Relaxed structures: P-3m1 MgO2H2(0001) on F-43m InP(111)A

7 cells of MgO2H2(0001) on 4 of InP(111)A, with [1-540] along [10-1]; the film is strained by +0.9% and +0.9% in the plane and −0.1% along its normal. The learned potential PET-MAD placed the film on the substrate, for up to three pairs of terminations. DFT then relaxed up to 6 Å on each side of the interface, with the rest of the substrate held and the rest of the film rigid, and the same atoms of each slab alone.

The interface (56 H, 28 In, 28 Mg, 56 O and 28 P atoms), relaxed in r2SCAN+rVV10:
196
Lattice="8.3241 0 0 4.162 7.2089 0 0 0 56" pbc="T T F"
In 2.091 1.188 7.168
P 10.403 6.006 8.246
P 4.054 2.339 8.462
P 8.445 2.329 8.454
P 6.247 6.134 8.466
In 6.249 3.601 8.978
In 10.407 3.769 9.389
In 8.472 7.128 9.393
In 12.339 7.119 9.389
P 6.243 3.603 11.673
P 2.084 3.61 11.919
P 4.159 7.205 11.917
P 8.328 7.207 11.919
In 2.081 1.202 12.687
In 6.243 1.202 12.687
In 4.162 4.806 12.687
In 8.324 4.806 12.687
P 2.081 1.202 15.236
P 6.243 1.202 15.236
P 4.162 4.806 15.236
P 8.324 4.806 15.236
In 4.162 2.403 16.085
In 8.324 2.403 16.085
In 6.243 6.007 16.085
In 10.405 6.007 16.085
P 4.162 2.403 18.634
P 8.324 2.403 18.634
P 6.243 6.007 18.634
P 10.405 6.007 18.634
In 0 0 19.483
In 4.162 0 19.483
In 2.081 3.604 19.483
In 6.243 3.604 19.483
P 0 0 22.032
P 4.162 0 22.032
P 2.081 3.604 22.032
P 6.243 3.604 22.032
In 2.081 1.202 22.882
In 6.243 1.202 22.882
In 4.162 4.806 22.882
In 8.324 4.806 22.882
P 2.07 1.202 25.431
P 6.251 1.195 25.419
P 4.169 4.817 25.424
P 8.322 4.818 25.448
In 4.171 2.407 26.221
In 8.306 2.4 26.317
In 6.225 6.012 26.343
In 10.426 6.015 26.316
P 4.197 2.394 28.812
P 8.269 2.127 28.862
P 5.979 6.148 28.902
P 10.665 6.115 28.904
In 10.255 3.623 28.992
In 8.32 7.027 29.02
In 6.38 3.715 29.414
H 6.184 0.516 31.105
H 8.904 1.469 31.099
H 3.682 2.588 31.08
H 9.607 5.044 31.124
H 4.161 5.835 31.099
H 6.82 6.681 31.135
H 7.664 3.395 31.484
O 6.745 3.643 31.696
O 5.993 0.555 32.048
O 3.611 2.661 32.038
O 9.521 4.71 32.024
O 7.15 6.774 32.037
O 8.927 1.604 32.057
O 4.204 5.734 32.056
Mg 4.188 0.935 33.008
Mg 1.818 2.975 33.012
Mg 4.745 4.027 33.034
Mg 7.165 1.881 33.088
Mg 7.765 5.102 33.05
Mg 10.74 6.068 33.093
Mg 5.374 7.109 33.093
O 5.404 2.331 34.036
O 8.326 3.342 34.031
O 2.413 1.276 34.103
O 2.987 4.343 34.101
O 5.977 5.338 34.056
O 8.938 6.447 34.101
O 7.764 0.219 34.159
H 5.412 2.357 34.998
H 8.379 3.36 34.991
H 5.982 5.253 35.015
H 7.754 0.229 35.121
H 2.436 1.309 35.063
H 2.988 4.327 35.062
H 8.872 6.476 35.06
H 5.961 0.572 35.669
H 8.961 1.604 35.669
H 3.609 2.64 35.669
H 6.629 3.635 35.672
H 9.554 4.753 35.67
H 4.193 5.735 35.669
H 7.098 6.766 35.671
O 5.977 0.583 36.63
O 8.95 1.613 36.63
O 3.598 2.643 36.63
O 6.571 3.673 36.63
O 9.544 4.702 36.63
O 4.193 5.732 36.63
O 7.166 6.762 36.63
Mg 4.192 0.926 37.662
Mg 7.165 1.956 37.662
Mg 1.814 2.986 37.662
Mg 4.787 4.016 37.662
Mg 7.76 5.045 37.662
Mg 10.733 6.075 37.662
Mg 5.382 7.105 37.662
O 7.759 0.239 38.695
O 2.408 1.269 38.695
O 5.38 2.299 38.695
O 8.353 3.329 38.695
O 3.002 4.359 38.695
O 5.975 5.388 38.695
O 8.948 6.418 38.695
H 7.76 0.238 39.66
H 2.409 1.268 39.66
H 5.381 2.298 39.66
H 8.354 3.328 39.66
H 3.003 4.358 39.66
H 5.976 5.388 39.66
H 8.949 6.417 39.66
H 5.977 0.583 40.235
H 8.95 1.612 40.235
H 3.599 2.642 40.235
H 6.572 3.672 40.235
H 9.545 4.702 40.235
H 4.193 5.732 40.235
H 7.166 6.762 40.235
O 5.977 0.583 41.2
O 8.95 1.613 41.2
O 3.598 2.643 41.2
O 6.571 3.673 41.2
O 9.544 4.702 41.2
O 4.193 5.732 41.2
O 7.166 6.762 41.2
Mg 4.192 0.926 42.232
Mg 7.165 1.956 42.232
Mg 1.814 2.986 42.232
Mg 4.787 4.016 42.232
Mg 7.76 5.045 42.232
Mg 10.733 6.075 42.232
Mg 5.382 7.105 42.232
O 7.759 0.239 43.264
O 2.408 1.269 43.264
O 5.38 2.299 43.264
O 8.353 3.329 43.264
O 3.002 4.359 43.264
O 5.975 5.388 43.264
O 8.948 6.418 43.264
H 7.76 0.238 44.23
H 2.409 1.268 44.23
H 5.381 2.298 44.23
H 8.354 3.328 44.23
H 3.003 4.358 44.23
H 5.976 5.388 44.23
H 8.949 6.417 44.23
H 5.979 0.581 44.852
H 8.952 1.611 44.852
H 3.601 2.641 44.852
H 6.574 3.671 44.852
H 9.547 4.7 44.852
H 4.196 5.73 44.852
H 7.168 6.76 44.852
O 5.983 0.581 45.811
O 8.956 1.611 45.811
O 3.605 2.64 45.811
O 6.578 3.67 45.811
O 9.551 4.7 45.811
O 4.199 5.73 45.811
O 7.172 6.76 45.811
Mg 4.197 0.925 46.852
Mg 7.17 1.955 46.852
Mg 1.819 2.985 46.852
Mg 4.792 4.014 46.852
Mg 7.765 5.044 46.852
Mg 10.737 6.074 46.852
Mg 5.386 7.104 46.852
O 7.764 0.238 47.869
O 2.413 1.268 47.869
O 5.386 2.298 47.869
O 8.358 3.328 47.869
O 3.007 4.357 47.869
O 5.98 5.387 47.869
O 8.953 6.417 47.869
H 7.771 0.23 48.824
H 2.42 1.26 48.824
H 5.393 2.29 48.824
H 8.366 3.32 48.824
H 3.015 4.35 48.824
H 5.988 5.38 48.824
H 8.96 6.409 48.824

The strained slab of P-3m1 MgO2H2(0001) alone (56 H, 28 Mg and 56 O atoms), relaxed in r2SCAN+rVV10:
140
Lattice="8.3241 0 0 4.162 7.2089 0 0 0 32" pbc="T T F"
H 5.979 0.582 7.12
H 8.952 1.612 7.12
H 3.601 2.641 7.12
H 6.574 3.671 7.12
H 9.547 4.701 7.12
H 4.196 5.731 7.12
H 7.168 6.761 7.12
O 5.978 0.584 8.076
O 8.951 1.614 8.076
O 3.6 2.643 8.076
O 6.573 3.673 8.076
O 9.546 4.703 8.076
O 4.194 5.733 8.076
O 7.167 6.763 8.076
Mg 4.194 0.927 9.101
Mg 7.167 1.957 9.101
Mg 1.816 2.987 9.101
Mg 4.789 4.017 9.101
Mg 7.762 5.046 9.101
Mg 10.735 6.076 9.101
Mg 5.383 7.106 9.101
O 7.762 0.241 10.138
O 2.411 1.27 10.138
O 5.383 2.3 10.138
O 8.356 3.33 10.138
O 3.005 4.36 10.138
O 5.978 5.39 10.138
O 8.951 6.42 10.138
H 7.761 0.241 11.099
H 2.41 1.271 11.099
H 5.383 2.3 11.099
H 8.356 3.33 11.099
H 3.005 4.36 11.099
H 5.978 5.39 11.099
H 8.95 6.42 11.099
H 5.978 0.584 11.721
H 8.951 1.614 11.721
H 3.6 2.644 11.721
H 6.572 3.674 11.721
H 9.545 4.703 11.721
H 4.194 5.733 11.721
H 7.167 6.763 11.721
O 5.98 0.585 12.682
O 8.952 1.614 12.682
O 3.601 2.644 12.682
O 6.574 3.674 12.682
O 9.547 4.704 12.682
O 4.196 5.734 12.682
O 7.169 6.764 12.682
Mg 4.195 0.928 13.714
Mg 7.168 1.957 13.714
Mg 1.817 2.987 13.714
Mg 4.79 4.017 13.714
Mg 7.763 5.047 13.714
Mg 10.736 6.077 13.714
Mg 5.385 7.107 13.714
O 7.762 0.241 14.747
O 2.41 1.271 14.747
O 5.383 2.3 14.747
O 8.356 3.33 14.747
O 3.005 4.36 14.747
O 5.978 5.39 14.747
O 8.951 6.42 14.747
H 7.763 0.24 15.712
H 2.411 1.27 15.712
H 5.384 2.3 15.712
H 8.357 3.329 15.712
H 3.006 4.359 15.712
H 5.979 5.389 15.712
H 8.952 6.419 15.712
H 5.98 0.584 16.287
H 8.953 1.614 16.287
H 3.602 2.644 16.287
H 6.575 3.674 16.287
H 9.547 4.704 16.287
H 4.196 5.733 16.287
H 7.169 6.763 16.287
O 5.98 0.585 17.252
O 8.952 1.614 17.252
O 3.601 2.644 17.252
O 6.574 3.674 17.252
O 9.547 4.704 17.252
O 4.196 5.734 17.252
O 7.169 6.764 17.252
Mg 4.195 0.928 18.284
Mg 7.168 1.957 18.284
Mg 1.817 2.987 18.284
Mg 4.79 4.017 18.284
Mg 7.763 5.047 18.284
Mg 10.736 6.077 18.284
Mg 5.385 7.107 18.284
O 7.762 0.241 19.317
O 2.41 1.271 19.317
O 5.383 2.3 19.317
O 8.356 3.33 19.317
O 3.005 4.36 19.317
O 5.978 5.39 19.317
O 8.951 6.42 19.317
H 7.763 0.24 20.282
H 2.411 1.27 20.282
H 5.384 2.3 20.282
H 8.357 3.329 20.282
H 3.006 4.359 20.282
H 5.979 5.389 20.282
H 8.952 6.419 20.282
H 5.982 0.583 20.904
H 8.955 1.613 20.904
H 3.604 2.642 20.904
H 6.577 3.672 20.904
H 9.55 4.702 20.904
H 4.198 5.732 20.904
H 7.171 6.762 20.904
O 5.986 0.582 21.863
O 8.959 1.612 21.863
O 3.608 2.642 21.863
O 6.581 3.672 21.863
O 9.554 4.702 21.863
O 4.202 5.732 21.863
O 7.175 6.761 21.863
Mg 4.2 0.926 22.904
Mg 7.173 1.956 22.904
Mg 1.822 2.986 22.904
Mg 4.795 4.016 22.904
Mg 7.767 5.046 22.904
Mg 10.74 6.076 22.904
Mg 5.389 7.106 22.904
O 7.767 0.24 23.921
O 2.416 1.27 23.921
O 5.388 2.299 23.921
O 8.361 3.329 23.921
O 3.01 4.359 23.921
O 5.983 5.389 23.921
O 8.956 6.419 23.921
H 7.774 0.232 24.876
H 2.423 1.262 24.876
H 5.396 2.292 24.876
H 8.369 3.321 24.876
H 3.018 4.351 24.876
H 5.99 5.381 24.876
H 8.963 6.411 24.876

The interface (56 H, 28 In, 28 Mg, 56 O and 28 P atoms), relaxed in r2SCAN+rVV10:
196
Lattice="8.3241 0 0 4.162 7.2089 0 0 0 57.6" pbc="T T F"
P 4.209 2.432 7.207
P 8.28 2.431 7.204
P 6.242 5.951 7.203
In 0.385 0.223 8.305
In 3.786 0.215 8.297
In 2.081 3.165 8.303
In 6.245 3.604 8.28
P 6.245 3.603 10.841
P 10.407 3.626 10.814
P 8.344 7.197 10.813
P 12.468 7.197 10.815
In 2.082 1.201 11.68
In 6.243 1.217 11.665
In 4.178 4.798 11.664
In 8.311 4.798 11.664
P 2.081 1.202 14.22
P 6.243 1.202 14.22
P 4.162 4.806 14.22
P 8.324 4.806 14.22
In 4.162 2.403 15.07
In 8.324 2.403 15.07
In 6.243 6.007 15.07
In 10.405 6.007 15.07
P 4.162 2.403 17.619
P 8.324 2.403 17.619
P 6.243 6.007 17.619
P 10.405 6.007 17.619
In 0 0 18.468
In 4.162 0 18.468
In 2.081 3.604 18.468
In 6.243 3.604 18.468
P 0 0 21.017
P 4.162 0 21.017
P 2.081 3.604 21.017
P 6.243 3.604 21.017
In 2.081 1.202 21.866
In 6.243 1.202 21.866
In 4.162 4.806 21.866
In 8.324 4.806 21.866
P 2.081 1.202 24.415
P 6.243 1.202 24.415
P 4.162 4.806 24.415
P 8.324 4.806 24.415
In 4.157 2.405 25.194
In 8.329 2.406 25.18
In 10.405 6.003 25.195
In 6.243 6.009 25.523
P 4.19 2.413 27.719
P 8.292 2.396 27.696
P 10.42 6.039 27.722
In 10.395 3.606 27.965
P 6.265 6.032 28.332
In 4.4 0.147 28.919
In 8.13 0.134 28.911
In 6.251 3.392 28.908
P 6.269 1.236 30.476
H 2.497 1.215 32.608
H 7.695 2.163 32.643
H 4.946 3.142 32.626
H 10.22 4.337 32.619
H 7.261 5.343 32.599
H 4.193 6.411 32.61
H 5.543 0.301 32.669
O 5.461 0.183 33.618
O 2.487 1.21 33.565
O 7.824 2.236 33.59
O 4.872 3.253 33.575
O 10.217 4.305 33.574
O 7.244 5.331 33.555
O 4.258 6.367 33.564
Mg 0.697 0.87 34.594
Mg 3.083 2.925 34.59
Mg 8.428 3.956 34.584
Mg 5.458 4.985 34.567
Mg 10.808 6.021 34.614
Mg 7.84 7.048 34.594
Mg 6.053 1.893 34.655
O 9.621 2.587 35.623
O 6.648 3.628 35.64
O 3.682 4.641 35.622
O 9.02 5.668 35.637
O 6.051 6.7 35.617
O 7.254 0.52 35.669
O 4.256 1.556 35.656
H 7.281 0.512 36.63
H 4.217 1.545 36.616
H 9.606 2.602 36.584
H 6.657 3.679 36.6
H 3.71 4.62 36.582
H 9.03 5.671 36.598
H 6.042 6.694 36.578
H 5.471 0.2 37.216
H 2.459 1.218 37.217
H 7.819 2.255 37.217
H 4.884 3.246 37.217
H 10.232 4.311 37.217
H 7.261 5.361 37.217
H 4.268 6.349 37.217
O 5.464 0.19 38.178
O 2.491 1.219 38.178
O 7.842 2.249 38.178
O 4.869 3.279 38.178
O 10.22 4.309 38.178
O 7.247 5.339 38.178
O 4.274 6.369 38.178
Mg 0.707 0.876 39.21
Mg 6.058 1.906 39.21
Mg 3.085 2.936 39.21
Mg 8.436 3.966 39.21
Mg 5.463 4.996 39.21
Mg 10.814 6.026 39.21
Mg 7.841 7.056 39.21
O 7.246 0.533 40.243
O 4.273 1.563 40.243
O 9.624 2.593 40.243
O 6.651 3.623 40.243
O 3.678 4.653 40.243
O 9.03 5.683 40.243
O 6.057 6.712 40.243
H 7.247 0.534 41.208
H 4.274 1.564 41.208
H 9.625 2.594 41.208
H 6.652 3.624 41.208
H 3.679 4.654 41.208
H 9.03 5.683 41.208
H 6.057 6.713 41.208
H 5.464 0.19 41.783
H 2.491 1.22 41.783
H 7.842 2.25 41.783
H 4.87 3.279 41.783
H 10.221 4.309 41.783
H 7.248 5.339 41.783
H 4.275 6.369 41.783
O 5.464 0.19 42.748
O 2.491 1.219 42.748
O 7.842 2.249 42.748
O 4.869 3.279 42.748
O 10.22 4.309 42.748
O 7.247 5.339 42.748
O 4.274 6.369 42.748
Mg 0.707 0.876 43.78
Mg 6.058 1.906 43.78
Mg 3.085 2.936 43.78
Mg 8.436 3.966 43.78
Mg 5.463 4.996 43.78
Mg 10.814 6.026 43.78
Mg 7.841 7.056 43.78
O 7.246 0.533 44.813
O 4.273 1.563 44.813
O 9.624 2.593 44.813
O 6.651 3.623 44.813
O 3.678 4.653 44.813
O 9.03 5.683 44.813
O 6.057 6.712 44.813
H 7.247 0.534 45.778
H 4.274 1.564 45.778
H 9.625 2.594 45.778
H 6.652 3.624 45.778
H 3.679 4.654 45.778
H 9.03 5.683 45.778
H 6.057 6.713 45.778
H 5.466 0.192 46.4
H 2.493 1.221 46.4
H 7.844 2.251 46.4
H 4.872 3.281 46.4
H 10.223 4.311 46.4
H 7.25 5.341 46.4
H 4.277 6.37 46.4
O 5.47 0.192 47.359
O 2.497 1.222 47.359
O 7.849 2.251 47.359
O 4.876 3.281 47.359
O 10.227 4.311 47.359
O 7.254 5.341 47.359
O 4.281 6.371 47.359
Mg 0.711 0.877 48.4
Mg 6.062 1.907 48.4
Mg 3.089 2.937 48.4
Mg 8.441 3.967 48.4
Mg 5.468 4.997 48.4
Mg 10.819 6.027 48.4
Mg 7.846 7.056 48.4
O 7.251 0.534 49.417
O 4.278 1.564 49.417
O 9.629 2.594 49.417
O 6.656 3.624 49.417
O 3.683 4.654 49.417
O 9.035 5.684 49.417
O 6.062 6.713 49.417
H 7.258 0.542 50.372
H 4.285 1.572 50.372
H 9.637 2.602 50.372
H 6.664 3.632 50.372
H 3.691 4.662 50.372
H 9.042 5.691 50.372
H 6.069 6.721 50.372
